Relaxed structures from a DFT study of one Cr atom on free-standing monolayer 1H-MoS2 with a vacancy of one Mo and all its six S neighbours

They can include metastable forms and reference structures, such as a clean host or a free molecule. Learned potentials proposed many of the starting structures, and made any amorphous part.

A slab (CrMo26S48), relaxed in r2SCAN+rVV10:
75
Lattice="14.2758 8.2421 0 -14.2758 8.2421 0 0 0 17" pbc="T T F"
S 2.929 1.756 6.904
S -1.517 4.466 6.897
S 1.528 4.538 6.877
S -7.974 4.612 6.901
S -4.762 4.556 6.885
S 4.715 4.565 6.905
S 7.916 4.592 6.902
S -6.392 7.34 6.896
S -3.177 7.304 6.906
S -0.011 7.345 6.902
S 9.656 7.336 6.898
S -9.665 7.375 6.895
S 3.154 7.351 6.898
S 6.369 7.354 6.906
S -8.013 10.088 6.9
S -4.782 10.09 6.898
S -1.589 10.131 6.905
S 4.73 10.12 6.897
S 7.957 10.101 6.885
S 1.54 10.151 6.901
S -3.159 12.905 6.877
S 3.063 12.938 6.895
S -0.049 13.083 6.904
S -2.91 1.689 7.15
Mo -4.738 2.744 8.41
Mo 4.647 2.724 8.446
Mo 1.374 2.77 8.442
Mo -3.169 5.434 8.446
Mo -9.596 5.549 8.444
Mo -6.368 5.506 8.45
Mo 3.143 5.499 8.446
Mo 6.325 5.501 8.449
Mo -11.293 8.171 8.442
Mo -4.785 8.244 8.447
Mo -8.007 8.262 8.443
Mo -1.595 8.269 8.448
Mo 4.751 8.277 8.447
Mo 7.992 8.282 8.446
Mo -6.391 10.996 8.45
Mo -3.184 11.026 8.446
Mo -0.029 11.11 8.447
Mo 3.125 11.058 8.444
Mo -1.704 13.922 8.442
Mo 1.561 13.95 8.442
Mo -0.006 5.495 8.461
Mo 9.521 5.512 8.461
Mo 1.564 8.292 8.45
Mo 6.331 11.016 8.45
Mo -1.248 2.733 8.559
Mo 11.289 7.971 8.56
Cr -14.191 8.202 8.818
S 2.914 1.743 9.986
S -4.755 4.536 9.981
S -1.552 4.498 10.037
S 1.544 4.529 10.011
S -7.98 4.616 9.991
S 4.714 4.567 9.991
S 7.906 4.586 10.005
S -6.394 7.343 9.996
S -3.184 7.305 9.988
S 9.611 7.35 10.038
S -9.672 7.375 9.99
S -0.011 7.357 10.005
S 3.156 7.351 9.996
S 6.364 7.359 9.988
S -8.016 10.083 9.994
S -4.781 10.088 9.996
S -1.591 10.131 9.991
S 4.727 10.121 9.996
S 7.977 10.104 9.981
S 1.542 10.155 9.995
S -3.144 12.895 10.012
S 3.06 12.944 9.991
S -0.046 13.101 9.986
S -1.698 0.988 10.123

A slab (CrMo26S48), relaxed in r2SCAN+rVV10:
75
Lattice="14.2758 8.2421 0 -14.2758 8.2421 0 0 0 17" pbc="T T F"
S -1.418 0.818 6.931
S 2.93 1.77 6.944
S -4.802 4.563 6.937
S 1.516 4.568 6.924
S -6.434 7.352 6.95
S 3.13 7.367 6.95
S -8.031 10.102 6.949
S -4.816 10.089 6.95
S 1.512 10.145 6.949
S 4.692 10.138 6.949
S 7.926 10.119 6.938
S -3.199 12.886 6.923
S -0.068 13.06 6.944
S -1.597 4.388 6.956
S -8.02 4.63 6.953
S 4.7 4.587 6.959
S 7.903 4.62 6.95
S -3.217 7.294 6.962
S -0.05 7.329 6.951
S -9.709 7.391 6.954
S 6.35 7.381 6.962
S 9.676 7.429 6.956
S -1.623 10.119 6.959
S 3.021 12.954 6.954
Mo -1.047 2.603 8.5
Mo 4.641 2.74 8.5
Mo -4.829 2.791 8.5
Mo 1.4 2.808 8.5
Mo -3.223 5.421 8.5
Mo -6.411 5.518 8.5
Mo -0.05 5.471 8.5
Mo 3.126 5.523 8.5
Mo 6.312 5.525 8.5
Mo 9.512 5.548 8.5
Mo -9.634 5.562 8.5
Mo 11.497 7.846 8.5
Cr -14.171 8.18 8.502
Mo -11.331 8.206 8.5
Mo -4.823 8.243 8.5
Mo -8.04 8.277 8.5
Mo -1.629 8.254 8.5
Mo 1.53 8.288 8.5
Mo 4.726 8.297 8.5
Mo 7.97 8.321 8.5
Mo -6.414 11.014 8.5
Mo -3.221 11.015 8.5
Mo 6.292 11.034 8.5
Mo -0.052 11.094 8.5
Mo 3.088 11.065 8.5
Mo -1.732 13.867 8.5
Mo 1.503 13.951 8.5
S -1.597 4.388 10.044
S -8.02 4.63 10.047
S 4.7 4.587 10.041
S 7.903 4.619 10.049
S -3.217 7.294 10.038
S -0.05 7.33 10.049
S -9.709 7.39 10.046
S 3.13 7.367 10.05
S 6.35 7.381 10.038
S 9.676 7.428 10.044
S -4.816 10.089 10.05
S -1.623 10.12 10.041
S 3.021 12.954 10.046
S -1.421 0.82 10.071
S 2.931 1.77 10.057
S -4.802 4.562 10.062
S 1.516 4.568 10.077
S -6.434 7.352 10.05
S -8.031 10.102 10.05
S 1.512 10.145 10.05
S 4.692 10.138 10.05
S 7.926 10.119 10.061
S -3.199 12.886 10.076
S -0.068 13.06 10.056

A slab (CrMo26S48, net moment 2 μB), relaxed in r2SCAN+rVV10:
75
Lattice="14.2758 8.2421 0 -14.2758 8.2421 0 0 0 17" pbc="T T F"
S -2.946 1.709 6.952
S 2.941 1.709 6.953
S -4.729 4.543 6.956
S -1.551 4.478 6.951
S 1.547 4.477 6.951
S 4.725 4.543 6.956
S -7.946 4.596 6.953
S 7.942 4.596 6.952
S -6.363 7.332 6.953
S -3.163 7.324 6.953
S -0.002 7.321 6.952
S 3.159 7.324 6.953
S 6.359 7.332 6.953
S -9.634 7.359 6.951
S 9.63 7.359 6.951
S -7.988 10.079 6.956
S -4.756 10.1 6.953
S -1.564 10.133 6.956
S 1.56 10.133 6.956
S 4.752 10.1 6.953
S 7.984 10.079 6.956
S -3.096 12.919 6.952
S 3.092 12.919 6.952
S -0.002 13.095 6.954
Cr -0.002 0.01 8.502
Mo -4.667 2.703 8.5
Mo -1.411 2.67 8.499
Mo 1.407 2.67 8.499
Mo 4.663 2.703 8.5
Mo -9.565 5.53 8.5
Mo -6.34 5.488 8.501
Mo -3.151 5.466 8.5
Mo -0.002 5.452 8.5
Mo 3.147 5.466 8.5
Mo 6.336 5.488 8.501
Mo 9.561 5.53 8.5
Mo -11.269 8.141 8.499
Mo 11.265 8.141 8.499
Mo -7.978 8.25 8.5
Mo -4.761 8.252 8.501
Mo -1.578 8.266 8.501
Mo 1.574 8.266 8.501
Mo 4.757 8.252 8.501
Mo 7.974 8.25 8.5
Mo -6.365 11.001 8.501
Mo -3.153 11.038 8.501
Mo 3.149 11.038 8.501
Mo 6.361 11.001 8.501
Mo -0.002 11.107 8.501
Mo -1.602 13.944 8.5
Mo 1.598 13.944 8.501
S -2.945 1.709 10.046
S 2.94 1.709 10.047
S -4.729 4.542 10.044
S -1.551 4.476 10.048
S 1.547 4.477 10.048
S 4.725 4.542 10.044
S -7.946 4.596 10.048
S 7.942 4.596 10.048
S -6.364 7.332 10.048
S -3.163 7.323 10.048
S -0.002 7.32 10.048
S 3.159 7.323 10.048
S 6.36 7.332 10.048
S -9.635 7.359 10.048
S 9.631 7.359 10.048
S -7.989 10.079 10.044
S -4.756 10.1 10.049
S -1.564 10.133 10.045
S 1.56 10.133 10.045
S 4.752 10.1 10.049
S 7.985 10.079 10.044
S -3.096 12.919 10.049
S 3.092 12.919 10.049
S -0.002 13.095 10.048
